Relaxed structures: amorphous SiO2/HfO2 with an oxide layer of 50% Ba and 50% Ge

Each slab has the added oxide between SiO2 below and HfO2 above. Learned potentials melted, quenched and relaxed it. DFT then relaxed only its middle, for up to 12 steps.

A slab (Ba4Ge4Hf24O108Si24), relaxed in r2SCAN:
164
Lattice="10.5 0 0 0 10.5 0 0 0 29" pbc="T T F"
O 6.786 10.088 5.012
O 1.712 0.873 5.141
O 9.535 0.22 5.218
O 4.285 0.281 5.206
O 4.627 8.132 5.272
O 4.343 5.45 5.519
O 7.779 2.079 5.572
O 3.583 2.873 5.564
O 2.183 6.984 5.587
Si 5.308 9.598 5.623
Si 8.001 0.454 5.75
Si 3.167 1.306 5.773
O 9.868 6.897 5.897
Si 0.483 0.132 5.952
Si 3.774 6.914 5.983
O 8.024 4.979 6.163
O 0.832 9.074 6.226
Si 4.42 4.039 6.347
Si 0.841 7.464 6.375
Si 7.532 3.424 6.496
O 5.934 3.531 6.554
Si 8.569 6.41 6.786
O 7.524 7.674 7.028
O 5.565 9.463 7.22
O 7.997 10.326 7.279
O 0.487 0.898 7.399
O 3.092 1.121 7.378
O 3.866 6.94 7.628
O 8.294 2.97 7.847
Si 7.041 9.083 7.782
O 3.903 4.361 7.861
O 1.005 6.893 7.899
Si 1.804 0.98 8.344
O 9.058 6.115 8.296
Si 3.947 5.738 8.734
Si 10.299 6.866 8.989
O 1.859 10.004 9.094
O 10.126 8.457 9.346
O 6.903 1.382 9.413
Si 8.067 2.524 9.407
O 6.918 9.158 9.374
O 1.701 2.108 9.489
O 5.36 5.98 9.537
O 2.812 5.736 9.862
Si 0.841 9.267 10.106
O 9.331 1.855 10.196
Si 6.791 0.009 10.278
O 7.682 3.775 10.358
O 0.064 6.088 10.37
Si 2.168 2.23 11.043
O 5.437 0.119 11.114
Si 5.587 6.332 11.112
O 1.525 8.157 11.103
O 0.193 10.361 11.071
O 3.114 3.52 11.164
Si 3.047 5.097 11.35
O 8.012 10.4 11.319
Si 9.385 0.734 11.384
O 3.002 0.897 11.406
O 5.372 7.899 11.443
Si 0.781 6.799 11.632
O 7.011 5.854 11.677
Si 7.65 4.37 11.869
O 4.467 5.515 11.954
O 1.013 2.493 12.131
Si 4.361 0.603 12.207
O 1.884 5.779 12.243
O 9.092 4.631 12.569
O 6.815 3.406 12.841
O 10.259 7.183 12.839
O 9.503 1.08 12.967
O 4.738 1.885 13.09
Ge 5.411 8.499 13.09
O 4.226 9.819 13.226
Ge 0.605 1.607 13.609
Ge 9.492 5.838 13.775
O 6.985 8.711 13.764
Si 5.877 2.722 13.987
O 1.663 0.412 14.174
O 4.805 7.363 14.303
O 0.458 5.376 14.589
O 8.24 6.384 14.816
Ba 1.883 8.036 14.783
O 10.414 2.612 14.893
O 5.069 3.804 14.861
O 6.539 1.647 14.961
Ba 8.449 0.092 15.313
O 2.516 3.397 15.449
Hf 6.535 7.311 15.39
Ge 0.864 3.944 15.575
Ba 3.771 0.98 15.756
O 2.623 6.051 16.298
Hf 4.002 4.614 16.375
O 6.389 9.01 16.367
O 5.621 6.006 16.628
O 0.497 9.204 16.562
O 0.29 4.472 17.11
O 2.724 0.338 18.012
O 5.166 3.725 17.962
O 7.845 0.425 18.067
O 5.323 0.594 18.137
O 7.685 3.841 18.144
O 2.752 4.197 18.071
Hf 1.546 5.835 18.084
O 7.513 7.364 18.136
O 2.272 7.736 18.295
Hf 6.507 9.352 18.316
Hf 1.132 9.642 18.319
Hf 6.583 5.48 18.437
Hf 6.581 2.198 18.616
O 0.082 0.914 18.844
O 10.3 6.198 19.041
O 4.907 8.946 19.416
Ba 10 3.559 19.486
O 4.883 5.855 19.504
O 10.105 8.979 19.553
Hf 3.796 0.544 19.663
Hf 3.831 3.878 19.728
Hf 8.883 7.342 19.714
Hf 9.024 0.247 19.759
Hf 3.588 7.514 19.803
O 5.128 2.266 20.029
O 2.393 5.68 20.134
O 7.615 9.172 20.137
O 7.863 1.983 20.173
O 2.584 2.237 20.184
O 7.648 5.764 20.205
O 2.495 9.343 20.251
O 3.663 0.446 21.856
O 8.913 0.444 21.854
O 3.663 3.949 21.857
O 8.914 3.946 21.853
O 3.664 7.448 21.855
O 8.913 7.444 21.854
O 6.384 0.445 22.049
O 6.384 7.445 22.049
O 1.135 0.447 22.051
O 1.135 3.946 22.052
O 6.386 3.945 22.05
O 1.135 7.447 22.05
Hf 2.248 2.197 22.34
Hf 7.498 2.195 22.336
Hf 2.248 5.698 22.34
Hf 7.499 5.695 22.336
Hf 2.249 9.197 22.338
Hf 7.498 9.196 22.336
Hf 4.912 0.444 23.44
Hf 10.162 0.444 23.44
Hf 4.913 3.945 23.441
Hf 10.161 3.945 23.439
Hf 4.912 7.444 23.439
Hf 10.16 7.444 23.439
O 3.614 2.198 23.814
O 8.863 2.198 23.811
O 3.614 5.702 23.815
O 8.864 5.697 23.812
O 3.615 9.198 23.815
O 8.864 9.196 23.811
O 0.806 2.195 23.863
O 6.056 2.195 23.862
O 0.805 5.695 23.861
O 6.056 5.694 23.861
O 0.806 9.196 23.863
O 6.057 9.194 23.859

A slab (Ba4Ge4Hf24O108Si24), relaxed in r2SCAN:
164
Lattice="10.5 0 0 0 10.5 0 0 0 29" pbc="T T F"
O 10.209 9.089 5.101
O 7.659 10.104 5.092
O 9.969 1.146 5.189
O 5.818 1.536 5.206
O 5.078 9.391 5.166
O 4.571 6.675 5.282
O 2.568 8.235 5.302
O 1.618 2.688 5.452
Si 9.177 10.267 5.622
Si 6.171 0 5.668
O 4.926 4.071 5.653
O 2.42 5.132 5.693
O 7.561 3.459 5.841
Si 4.148 8.184 5.756
Si 1.2 8.951 5.816
O 1.77 10.483 5.827
Si 0.911 1.338 5.958
Si 6.017 2.934 6.046
Si 4.015 5.354 6.071
Si 1.333 4.062 6.286
O 10.188 4.301 6.293
Si 8.727 3.839 6.93
O 0.701 8.116 7.12
O 6.209 0.022 7.298
O 9.097 10.41 7.262
O 4.386 8.223 7.378
O 0.667 1.459 7.558
O 5.759 2.565 7.616
O 4.184 5.686 7.679
O 1.819 3.884 7.808
O 8.077 5.046 7.792
O 8.884 2.545 7.904
Si 9.695 1.157 8.148
Si 5.887 1.155 8.407
Si 4.749 7.035 8.439
O 6.361 6.863 8.649
O 1.809 6.381 8.716
Si 0.97 7.788 8.654
Si 1.584 4.818 9.098
Si 7.192 5.555 9.086
O 4.568 0.69 9.202
O 10.071 7.49 9.371
O 1.901 8.863 9.422
O 7.026 1.433 9.529
O 9.783 0.711 9.723
O 0.033 4.827 9.654
O 6.093 4.625 9.849
O 4.145 7.424 9.867
O 2.551 4.246 10.211
O 8.239 5.901 10.293
Si 9.816 6.175 10.261
Si 3.001 8.357 10.529
Si 4.19 0.633 10.781
O 3.077 1.744 11.035
Si 6.926 1.712 11.108
Si 9.358 0.077 11.213
O 3.689 9.66 11.178
O 8.708 9.162 11.314
Si 2.938 3.303 11.475
Si 5.885 4.483 11.491
O 5.579 0.933 11.624
O 2.273 7.438 11.615
O 8.257 1.181 11.83
O 6.914 3.198 11.756
O 10.353 6.332 11.775
O 4.424 3.863 11.855
O 0.041 0.391 12.353
O 6.18 5.69 12.445
O 1.939 3.46 12.68
Si 1.068 7.081 12.651
Ba 9.961 3.788 13.017
Ba 7.621 7.635 13.132
O 0.392 8.465 13.108
Si 0.653 9.978 13.562
O 1.531 6.205 13.844
O 2.206 10.365 13.784
Ba 6.731 1.238 14.334
O 4.175 1.964 14.398
Ba 3.408 4.694 14.463
O 9.055 5.934 14.474
Ge 2.804 1.095 14.907
O 6.002 9.269 14.922
O 10.375 10.047 15.017
O 9.006 2.546 15.124
O 1.407 1.928 15.518
O 0.817 4.531 15.642
Ge 10.111 5.855 15.809
O 3.259 0.123 16.392
Hf 10.371 2.889 16.397
O 0.018 7.473 16.467
Hf 5.051 9.397 16.548
Ge 10.278 9.195 16.552
O 5.794 0.949 16.753
O 4.133 3.656 16.876
O 3.989 7.718 16.974
O 9.46 4.859 17.199
O 8.886 9.949 17.23
Ge 5.111 2.366 17.526
O 0.958 9.576 17.917
O 6.459 9.396 18.04
O 9.177 2.3 18.132
O 6.857 5.668 18.09
O 1.294 2.405 18.17
O 6.708 2.649 18.203
Hf 2.536 0.511 18.329
O 1.666 5.749 18.268
Hf 7.756 0.65 18.393
Hf 2.76 4.003 18.506
Hf 8.024 4.178 18.539
Hf 3.145 7.26 18.672
O 3.871 2.026 18.778
O 3.82 9.653 18.884
O 4.089 5.365 19.033
O 9.708 7.528 19.567
O 9.466 0.449 19.776
Hf 0.069 2.275 19.812
O 9.705 4.202 19.838
Hf 0.312 5.918 19.812
Hf 5.921 5.979 19.793
Hf 5.659 9.212 19.863
Hf 0.094 9.262 19.868
O 6.855 0.402 20.15
O 4.498 7.533 20.053
O 1.54 0.57 20.15
O 1.678 7.683 20.179
O 1.755 3.983 20.26
O 7.048 4.354 20.305
O 6.96 7.68 20.296
O 0.497 2.358 21.91
O 5.748 2.361 21.915
O 0.502 5.861 21.913
O 5.751 5.859 21.914
O 0.5 9.363 21.913
O 5.751 9.362 21.915
O 3.026 2.36 22.112
O 8.276 2.359 22.11
O 3.03 5.859 22.111
O 8.279 5.86 22.108
O 3.029 9.36 22.111
O 8.277 9.36 22.117
Hf 1.915 0.609 22.396
Hf 7.165 0.61 22.4
Hf 1.915 4.11 22.397
Hf 7.165 4.109 22.397
Hf 1.917 7.609 22.397
Hf 7.167 7.609 22.399
Hf 4.501 2.359 23.502
Hf 9.752 2.358 23.498
Hf 4.503 5.858 23.5
Hf 9.752 5.858 23.498
Hf 4.503 9.36 23.5
Hf 9.755 9.358 23.501
O 0.55 0.611 23.87
O 3.357 0.61 23.923
O 5.799 0.611 23.872
O 8.609 0.611 23.925
O 0.548 4.109 23.868
O 3.356 4.11 23.926
O 5.798 4.108 23.871
O 8.607 4.11 23.921
O 0.55 7.611 23.869
O 3.359 7.61 23.922
O 5.8 7.608 23.871
O 8.608 7.607 23.925

A slab (Ba4Ge4Hf24O108Si24), relaxed in r2SCAN:
164
Lattice="10.5 0 0 0 10.5 0 0 0 30" pbc="T T F"
O 7.376 3.233 5.28
O 6.539 0.26 5.688
Si 7.037 1.801 6.065
O 9.09 5.178 6.18
O 6.461 5.6 6.234
Si 7.638 4.477 6.321
O 8.537 1.467 6.593
O 10.352 9.984 6.649
O 4.227 7.091 6.694
O 5.668 2.308 6.805
O 6.605 8.215 6.752
O 0.634 2.072 6.873
O 10.481 7.232 6.908
Si 6.073 9.755 6.904
O 4.453 9.65 7.041
Si 5.798 6.813 7.063
Si 9.944 0.983 7.179
O 2.06 8.692 7.175
O 3.15 3.108 7.27
O 0.946 4.693 7.282
Si 10.15 5.696 7.305
Si 0.469 8.68 7.425
Si 3.575 8.362 7.511
Si 1.544 3.213 7.611
O 7.687 3.846 7.819
Si 4.573 2.698 7.931
O 6.627 10.364 8.32
O 5.784 6.479 8.67
O 9.738 0.863 8.78
O 5.279 3.87 8.845
O 9.519 5.755 8.798
O 4.537 1.378 8.886
O 0.088 8.867 9.007
O 3.736 7.984 9.1
O 1.504 2.949 9.198
Si 6.876 3.673 9.203
Si 5.978 0.838 9.452
O 6.978 2.123 9.661
Si 10.407 10.27 9.787
Si 4.71 6.917 9.862
O 1.387 0.388 10.087
O 7.596 4.619 10.287
Si 8.923 5.549 10.275
Si 1.402 1.954 10.482
O 3.894 5.794 10.593
O 5.973 0.144 10.873
O 5.435 7.878 10.992
O 8.516 6.905 11.069
O 9.593 9.976 11.128
O 10.445 2.267 11.167
O 10.105 4.872 11.192
O 2.47 2.143 11.678
Si 10.139 3.52 12.121
Ba 2.208 6.047 12.277
Si 6.196 0.432 12.437
Si 5.404 8.158 12.568
Si 8.232 7.095 12.657
Ge 9.313 9.997 12.844
O 5.581 1.83 12.907
O 8.754 3.276 12.877
O 7.742 0.316 12.953
O 0.972 3.746 13.072
O 6.743 7.454 13.129
O 5.402 9.691 13.073
Si 2.289 2.696 13.219
O 9.194 8.266 13.237
O 3.638 3.648 13.341
O 4.098 7.61 13.344
O 8.531 5.751 13.506
O 6.323 4.219 13.552
Si 5.135 3.126 13.814
Si 7.927 4.262 13.923
O 10.365 0.193 13.976
O 1.99 1.765 14.457
O 2.273 6.983 14.806
Si 3.491 8.077 14.834
O 2.862 9.543 14.927
O 5.042 2.666 15.326
O 8.281 3.873 15.398
Hf 1.235 0.086 15.606
Ba 7.637 1.161 15.677
O 0.034 5.926 16.035
O 4.536 7.714 15.994
Ba 8.392 7.096 16.054
O 0.469 8.738 16.075
Ge 1.205 7.148 16.239
O 6.803 9.271 16.183
Ba 0.355 3.509 16.558
O 10.099 0.779 16.801
O 2.899 4.087 16.862
O 2.512 1.099 17.15
Hf 4.14 2.465 17.14
Ge 5.671 8.425 17.155
O 5.988 1.523 17.425
O 2.213 7.008 17.628
O 6.577 7.033 17.798
Hf 2.89 5.339 18.511
O 4.913 9.24 18.554
O 4.523 3.868 18.657
Hf 9.684 0.422 18.751
O 1.046 4.617 18.77
O 7.531 4.848 18.82
O 0.916 9.711 18.839
O 7.929 9.778 18.761
O 4.262 1.336 19.145
O 8.268 1.86 19.131
Hf 6.314 0.678 19.187
O 4.531 6.443 19.226
Hf 2.342 0.689 19.265
O 0.548 1.842 19.256
Ge 6.244 5.949 19.306
O 9.663 7.47 20.063
Hf 7.806 3.501 20.275
O 2.548 7.346 20.339
Hf 4.399 8.245 20.348
Hf 0.988 3.508 20.374
Hf 0.906 8.395 20.375
Hf 8.059 8.581 20.402
Hf 4.371 3.032 20.463
O 6.452 7.324 20.465
O 6.221 2.145 20.577
O 2.532 2.107 20.7
O 2.787 4.589 20.719
O 2.792 9.827 20.738
O 9.631 4.224 20.838
O 6.052 4.683 20.812
O 6.134 9.842 20.829
O 9.656 9.996 20.815
O 0.925 3.465 22.474
O 4.419 3.465 22.473
O 7.922 3.47 22.468
O 0.919 8.716 22.471
O 4.428 8.717 22.469
O 7.918 8.718 22.471
O 0.921 0.741 22.671
O 4.424 0.741 22.664
O 7.922 0.746 22.655
O 0.924 5.99 22.666
O 4.422 5.993 22.662
O 7.921 5.993 22.663
Hf 2.672 4.876 22.958
Hf 6.171 4.877 22.953
Hf 9.671 4.879 22.953
Hf 2.671 10.128 22.953
Hf 6.174 10.125 22.953
Hf 9.669 10.128 22.954
Hf 7.922 2.212 24.05
Hf 0.922 2.214 24.058
Hf 4.424 2.21 24.055
Hf 0.922 7.462 24.054
Hf 4.423 7.462 24.053
Hf 7.921 7.463 24.055
O 2.671 3.504 24.432
O 6.17 3.503 24.424
O 9.67 3.506 24.425
O 2.672 8.755 24.422
O 6.171 8.754 24.429
O 9.667 8.755 24.426
O 2.673 1.063 24.481
O 6.176 1.061 24.478
O 9.667 1.064 24.481
O 2.674 6.314 24.481
O 6.17 6.312 24.48
O 9.671 6.314 24.48

A slab (Ba4Ge4Hf24O108Si24), relaxed in r2SCAN:
164
Lattice="10.5 0 0 0 10.5 0 0 0 30" pbc="T T F"
O 6.931 1.698 5.454
O 6.355 4.455 5.684
O 7.755 9.486 5.678
O 8.863 3.273 5.803
O 6.727 7.056 5.954
O 9.401 7.14 6.041
Si 7.271 3.165 6.098
Si 6.895 0.259 6.256
O 0.881 2.665 6.291
Si 8.002 7.991 6.34
O 5.298 10.439 6.258
O 4.234 6.1 6.368
Si 5.842 5.8 6.499
O 1.516 6.285 6.507
O 3.029 1.208 6.876
Si 10.006 3.238 6.941
O 3.01 3.944 6.899
Si 10.464 6.344 7.047
Si 2.876 5.554 7.092
Si 2.219 2.569 7.21
O 10.113 4.796 7.386
Si 4.367 0.51 7.462
O 7.133 3.147 7.711
O 7.339 0.576 7.815
O 8.03 8.326 7.925
O 6.109 5.636 8.086
O 9.803 2.257 8.259
O 5.075 1.674 8.364
O 4.183 9.731 8.424
O 10.271 7.116 8.471
Si 6.678 1.872 8.581
O 2.779 5.827 8.692
O 1.797 2.549 8.79
Si 8.895 7.682 9.13
Si 0.351 2.217 9.496
Si 6.335 6.352 9.504
O 5.382 7.661 9.54
O 7.926 6.524 9.718
Si 4.721 9.117 9.827
O 7.017 2.108 10.125
Si 2.679 5.483 10.227
O 0.503 0.844 10.352
O 9.145 8.645 10.39
O 10.22 3.296 10.505
O 3.599 4.232 10.735
O 1.181 5.301 10.738
O 5.976 5.367 10.724
O 3.379 9.224 10.74
O 5.852 9.895 10.701
O 3.219 6.754 11.07
Si 4.915 4.57 11.622
Si 6.933 2.348 11.732
O 0.329 7.425 11.919
Si 0.481 0.611 11.975
Si 9.544 8.455 11.977
O 5.623 3.235 12.149
Si 9.815 3.3 12.073
O 8.216 3.199 12.183
Si 0.691 5.884 12.17
Si 3.192 9.641 12.28
Si 5.912 10.141 12.346
O 9.895 10.003 12.401
O 6.875 0.941 12.498
O 1.858 10.476 12.505
O 0.158 2.041 12.676
O 10.169 4.76 12.721
Si 3.3 6.693 12.683
O 4.371 0.139 12.752
O 4.539 5.617 12.864
O 8.652 7.891 13.126
O 1.954 5.948 13.246
O 3.307 8.238 13.191
O 6.179 8.951 13.326
Ba 6.842 6.557 14.064
O 8.701 1.956 14.766
Ba 8.982 9.965 15.297
O 9.127 4.894 15.636
O 4.472 5.791 15.638
Ba 4.405 9.838 15.745
O 1.098 0.366 15.776
Ge 8.753 3.152 15.945
Ba 1.795 5.885 16.242
O 6.741 9.038 16.505
O 7.019 6.106 16.632
Ge 1.313 1.751 16.695
O 2.777 2.718 16.727
O 9.942 7.268 16.827
O 3.124 8.036 16.845
O 10.336 2.823 16.887
O 7.251 3.185 16.869
Ge 5.344 5.728 17.075
Ge 8.759 5.971 17.079
O 4.963 4.361 18.188
O 9.027 4.744 18.373
O 5.19 6.915 18.449
Hf 6.781 8.6 18.366
O 8.691 9.633 18.401
O 4.846 9.527 18.489
O 1.388 1.638 18.569
O 4.978 1.784 18.61
O 1.404 9.441 18.604
O 1.508 4.208 18.653
O 1.465 6.896 18.712
O 8.282 7.095 18.675
O 8.519 1.972 18.835
Hf 6.678 2.905 18.762
Hf 3.238 3.001 18.799
Hf 3.128 8.306 18.768
Hf 10.236 8.277 18.872
Hf 10.268 3.114 19.058
O 6.805 4.489 20.014
Hf 4.959 0.35 20.12
Hf 8.509 0.389 20.128
O 6.765 9.8 20.089
Hf 1.459 0.294 20.188
O 3.402 4.482 20.245
Hf 1.557 5.576 20.189
Hf 5.075 5.721 20.189
Hf 8.474 5.747 20.211
O 10.198 9.719 20.431
O 3.21 9.763 20.39
O 3.163 1.798 20.505
O 10.236 4.503 20.532
O 3.348 7.001 20.528
O 6.679 1.759 20.595
O 10.326 1.763 20.628
O 10.175 7.051 20.555
O 6.714 6.945 20.69
O 1.492 0.62 22.276
O 4.995 0.621 22.276
O 8.49 0.614 22.273
O 1.487 5.869 22.274
O 4.993 5.871 22.271
O 8.496 5.864 22.272
O 1.493 3.145 22.465
O 4.992 3.147 22.462
O 8.492 3.14 22.468
O 1.493 8.395 22.466
O 4.992 8.397 22.463
O 8.494 8.392 22.465
Hf 3.242 2.03 22.757
Hf 6.741 2.027 22.758
Hf 10.243 2.026 22.757
Hf 3.241 7.281 22.755
Hf 6.741 7.278 22.753
Hf 10.242 7.275 22.758
Hf 1.492 4.613 23.856
Hf 4.992 4.614 23.853
Hf 8.492 4.612 23.857
Hf 1.493 9.862 23.858
Hf 4.993 9.863 23.857
Hf 8.492 9.861 23.857
O 3.243 0.654 24.228
O 6.743 0.654 24.232
O 10.24 0.652 24.228
O 3.241 5.905 24.224
O 6.742 5.905 24.224
O 10.24 5.902 24.233
O 3.243 3.464 24.283
O 6.739 3.464 24.283
O 10.244 3.461 24.283
O 3.243 8.713 24.284
O 6.741 8.712 24.28
O 10.243 8.711 24.284

A slab (Ba4Ge4Hf24O108Si24), relaxed in r2SCAN:
164
Lattice="10.5 0 0 0 10.5 0 0 0 30" pbc="T T F"
O 0.493 5.216 5.428
O 2.573 7.153 5.615
O 10.473 7.84 5.87
O 10.097 2.412 6.031
Si 1.056 6.641 6.053
O 5.292 7.533 6.135
O 3.752 9.564 6.168
O 7.954 8.522 6.281
Si 0.107 3.94 6.42
O 7.368 5.939 6.495
Si 3.743 7.962 6.468
O 5.491 1.182 6.634
Si 6.806 7.455 6.751
Si 9.496 8.738 6.823
O 10.063 10.273 6.758
O 2.925 1.389 6.907
Si 4.159 0.345 7.06
Si 9.605 1.288 7.139
O 1.523 3.655 7.124
O 8.011 1.134 7.168
O 6.892 3.44 7.288
O 9.396 4.462 7.357
Si 7.82 4.749 7.521
Si 6.64 1.864 7.565
O 1.114 6.364 7.645
Si 2.595 2.684 7.797
O 3.295 7.754 8.032
O 3.906 3.559 8.116
O 6.683 7.696 8.363
O 9.544 8.254 8.384
O 10.08 1.79 8.633
O 5.128 5.672 8.584
O 4.412 10.347 8.596
Si 2.109 6.927 8.777
O 7.615 5.301 9.039
O 6.284 1.548 9.13
O 2.072 2.208 9.233
Si 4.027 4.717 9.237
Si 6.416 6.373 9.247
O 2.735 5.655 9.575
Si 5.332 0.408 9.799
Si 0.603 2.102 9.877
O 1.125 7.669 9.872
Si 10.004 8.107 9.91
O 6.203 9.758 10.507
O 4.55 4.1 10.629
O 9.812 9.477 10.677
O 0.267 3.409 10.802
O 6.458 6.619 10.833
O 9.06 7.102 10.755
O 4.349 1.058 10.91
O 0.751 0.962 10.967
Si 7.755 7.008 11.749
Si 10.322 10.478 11.841
Si 5.833 9.196 12.024
O 4.46 8.45 12.095
O 2.485 3.954 12.184
Si 4.104 4.002 12.185
Si 0.871 3.785 12.29
Si 4.497 1.09 12.526
Ba 2.276 7.12 12.516
O 7.236 8.391 12.48
O 0.233 5.231 12.63
O 9.168 0.556 12.741
O 0.97 9.649 12.713
O 5.765 0.14 12.92
O 4.797 2.678 12.862
O 4.605 5.34 12.932
O 8.17 5.912 12.864
O 3.116 0.697 13.236
O 0.535 2.703 13.438
Ba 7.808 2.826 13.739
Si 9.6 5.787 13.764
Si 2.007 10.206 13.855
O 10.119 7.208 14.256
O 2.58 8.832 14.472
Ge 4.438 5.771 14.681
O 9.407 4.643 14.848
Ba 8.782 9.416 14.769
O 2.748 5.743 14.916
O 1.169 0.47 14.98
Ge 0.536 2.121 15.122
O 4.927 7.414 15.092
O 5.657 4.779 15.388
O 9.41 1.714 15.557
Ge 3.725 8.475 15.799
O 4.652 9.97 15.845
O 6.843 2.168 15.991
O 1.425 2.894 16.364
O 4.113 2.308 16.506
Ba 0.926 5.679 16.702
Hf 5.645 3.503 16.864
Ge 4.199 0.673 17.004
O 7.897 10.209 16.977
O 2.748 8.112 17.17
Hf 8.34 1.795 17.339
O 2.594 0.396 17.643
O 7.301 3.511 18.031
O 9.966 2.908 18.186
O 5.389 0.542 18.32
Hf 1.447 2.157 18.352
O 0.358 7.7 18.428
O 5.862 7.971 18.418
O 0.339 0.34 18.48
O 4.892 4.196 18.677
Hf 1.708 9.22 18.687
Hf 7.027 9.581 18.664
O 1.722 4.116 18.973
O 8.024 0.914 19.183
O 8.672 5.624 19.567
O 3.115 2.089 19.694
O 8.584 8.999 19.807
O 3.381 9.335 19.818
Hf 6.88 4.146 19.894
O 3.328 6.254 19.852
Hf 10.043 4.057 20.007
Hf 3.462 4.322 20.021
Hf 9.762 7.323 20.037
Hf 4.754 7.626 20.019
Hf 9.686 0.435 20.144
Hf 4.508 0.745 20.177
O 8.406 3.09 20.447
O 0.489 2.175 20.497
O 0.579 9.325 20.546
O 5.728 2.413 20.585
O 0.522 5.838 20.647
O 5.953 5.905 20.599
O 5.855 9.533 20.559
O 4.596 0.637 22.211
O 9.847 0.634 22.207
O 4.597 4.141 22.214
O 9.848 4.135 22.203
O 4.596 7.637 22.214
O 9.845 7.634 22.204
O 1.876 0.633 22.411
O 7.126 0.633 22.398
O 1.878 4.132 22.408
O 7.127 4.133 22.399
O 1.877 7.635 22.409
O 7.123 7.631 22.406
Hf 0.764 2.383 22.693
Hf 6.011 2.383 22.689
Hf 0.764 5.883 22.689
Hf 6.009 5.881 22.697
Hf 0.763 9.383 22.692
Hf 6.011 9.383 22.691
Hf 3.351 0.633 23.799
Hf 8.597 0.631 23.79
Hf 3.349 4.133 23.8
Hf 8.6 4.131 23.788
Hf 3.349 7.633 23.801
Hf 8.6 7.63 23.79
O 2.204 2.384 24.225
O 4.647 2.386 24.166
O 7.453 2.381 24.212
O 9.895 2.386 24.163
O 2.203 5.884 24.22
O 4.646 5.884 24.175
O 7.454 5.879 24.218
O 9.895 5.881 24.161
O 2.205 9.384 24.224
O 4.648 9.386 24.17
O 7.455 9.384 24.213
O 9.896 9.38 24.164

A slab (Ba4Ge4Hf24O108Si24), relaxed in r2SCAN:
164
Lattice="10.5 0 0 0 10.5 0 0 0 29" pbc="T T F"
O 1.396 0.926 5.044
O 4.021 1.155 5.086
O 2.792 8.955 5.091
O 6.609 2.054 5.239
O 0.823 3.657 5.349
Si 2.76 0.124 5.504
O 9.337 1.757 5.491
O 4.261 6.503 5.541
O 4.731 3.863 5.614
Si 0.438 2.083 5.734
Si 5.057 2.26 5.772
O 1.676 6.366 5.938
Si 2.963 7.455 5.921
Si 7.914 2.068 6.244
O 9.622 5.495 6.151
Si 0.707 5.04 6.288
Si 5.08 5.308 6.339
O 6.716 5.609 6.352
O 8.079 3.522 6.949
Si 8.201 5.135 6.921
O 2.84 0.066 7.123
O 0.707 1.94 7.316
O 7.493 1.018 7.435
O 5.08 1.998 7.385
O 3.342 8.028 7.399
O 5.368 9.921 7.698
O 1.086 4.467 7.8
O 4.499 5.243 7.868
Si 3.788 9.513 7.892
Si 6.01 0.874 8.114
O 8.447 5.785 8.378
Si 0.792 3.009 8.519
O 9.805 2.833 9.236
Si 4.319 5.917 9.334
O 9.051 8.21 9.443
O 3.319 9.678 9.402
O 2.75 6.191 9.545
Si 9.119 6.598 9.595
O 5.109 7.318 9.648
O 6.019 1.131 9.693
O 1.817 2.535 9.7
O 0.174 6.308 9.925
O 8.963 0.243 9.971
O 6.819 9.13 10.325
Si 9.272 1.794 10.365
O 4.898 4.857 10.389
Si 8.427 9.295 10.47
Si 1.616 6.611 10.609
O 8.142 6.117 10.765
Si 5.608 8.234 10.902
Si 2.878 9.45 10.924
O 1.829 8.197 11.009
O 7.919 2.322 11.083
Si 6.414 1.575 11.219
Si 1.621 1.896 11.212
O 2.312 0.419 11.399
O 10.496 1.72 11.466
O 4.337 9.03 11.592
O 5.297 2.663 11.652
Si 5.222 4.247 11.846
O 1.738 5.608 11.863
O 8.897 9.019 12.018
O 6.217 7.345 12.122
Si 7.383 6.197 12.163
O 6.525 0.472 12.345
O 2.133 2.976 12.292
O 6.623 4.822 12.41
Si 2.396 4.502 12.871
O 4.038 4.679 12.865
O 8.583 6.592 13.195
Si 8.943 8.19 13.444
Ba 8.594 1.271 13.773
O 10.409 8.205 14.077
O 2.609 9.227 14.059
O 6.973 2.947 14.266
O 1.916 4.796 14.339
Ba 4.858 10.137 14.312
O 7.679 8.677 14.37
O 0.127 0.194 15.005
Ge 1.225 9.094 15.064
O 6.903 5.834 15.301
Ge 7.018 3.986 15.619
Ba 10.355 5.602 15.571
Ba 3.985 5.864 15.722
Ge 7.218 7.525 15.8
O 5.658 8.235 16.167
O 8.627 3.658 16.314
O 1.463 7.735 16.265
Ge 0.779 1.05 16.421
O 1.565 2.596 16.39
O 5.486 3.751 16.439
O 8.829 7.682 16.494
O 1.886 10.2 16.642
O 10.13 1.359 17.739
O 3.708 7.235 18.028
O 7.071 1.951 18.109
O 3.501 4.577 18.085
Hf 2.061 8.579 18.109
O 3.714 2.023 18.171
O 0.145 4.303 18.157
O 6.988 7.144 18.171
O 3.798 9.747 18.189
O 7.111 9.7 18.184
Hf 2.022 3.18 18.308
O 7.162 4.439 18.337
O 0.048 9.229 18.325
Hf 8.776 3.116 18.372
Hf 5.409 3.165 18.439
Hf 8.694 8.424 18.416
Hf 5.379 8.412 18.481
O 1.613 6.888 19.341
O 1.685 1.649 19.592
Hf 3.552 5.874 19.642
O 9.038 6.841 19.604
Hf 0.047 0.352 19.653
Hf 3.634 0.591 19.676
Hf 7.106 0.591 19.693
Hf 7.079 5.812 19.713
Hf 0.131 5.571 19.757
O 8.921 1.657 19.872
O 5.388 1.693 19.977
O 5.296 6.958 19.97
O 5.276 4.448 20.085
O 1.924 9.663 20.066
O 1.908 4.411 20.151
O 8.89 4.352 20.153
O 8.796 9.63 20.169
O 5.395 9.664 20.16
O 0.106 0.302 21.804
O 3.616 0.302 21.806
O 7.105 0.303 21.807
O 0.11 5.553 21.804
O 3.614 5.551 21.805
O 7.108 5.553 21.805
O 0.11 3.022 21.993
O 3.612 3.021 21.995
O 7.114 3.022 21.997
O 0.106 8.273 22.008
O 3.609 8.273 22.005
O 7.104 8.271 22.006
Hf 1.862 4.136 22.282
Hf 5.362 4.139 22.282
Hf 8.861 4.137 22.284
Hf 1.857 9.384 22.289
Hf 5.357 9.389 22.294
Hf 8.854 9.385 22.291
Hf 0.108 1.55 23.387
Hf 3.61 1.55 23.389
Hf 7.11 1.551 23.391
Hf 0.106 6.796 23.394
Hf 3.608 6.797 23.394
Hf 7.104 6.797 23.395
O 1.858 0.25 23.761
O 5.358 0.254 23.77
O 8.855 0.251 23.763
O 1.859 2.692 23.807
O 5.361 2.697 23.808
O 8.863 2.695 23.813
O 1.857 5.497 23.76
O 5.359 5.499 23.764
O 8.858 5.499 23.762
O 1.858 7.94 23.816
O 5.355 7.944 23.823
O 8.854 7.941 23.818
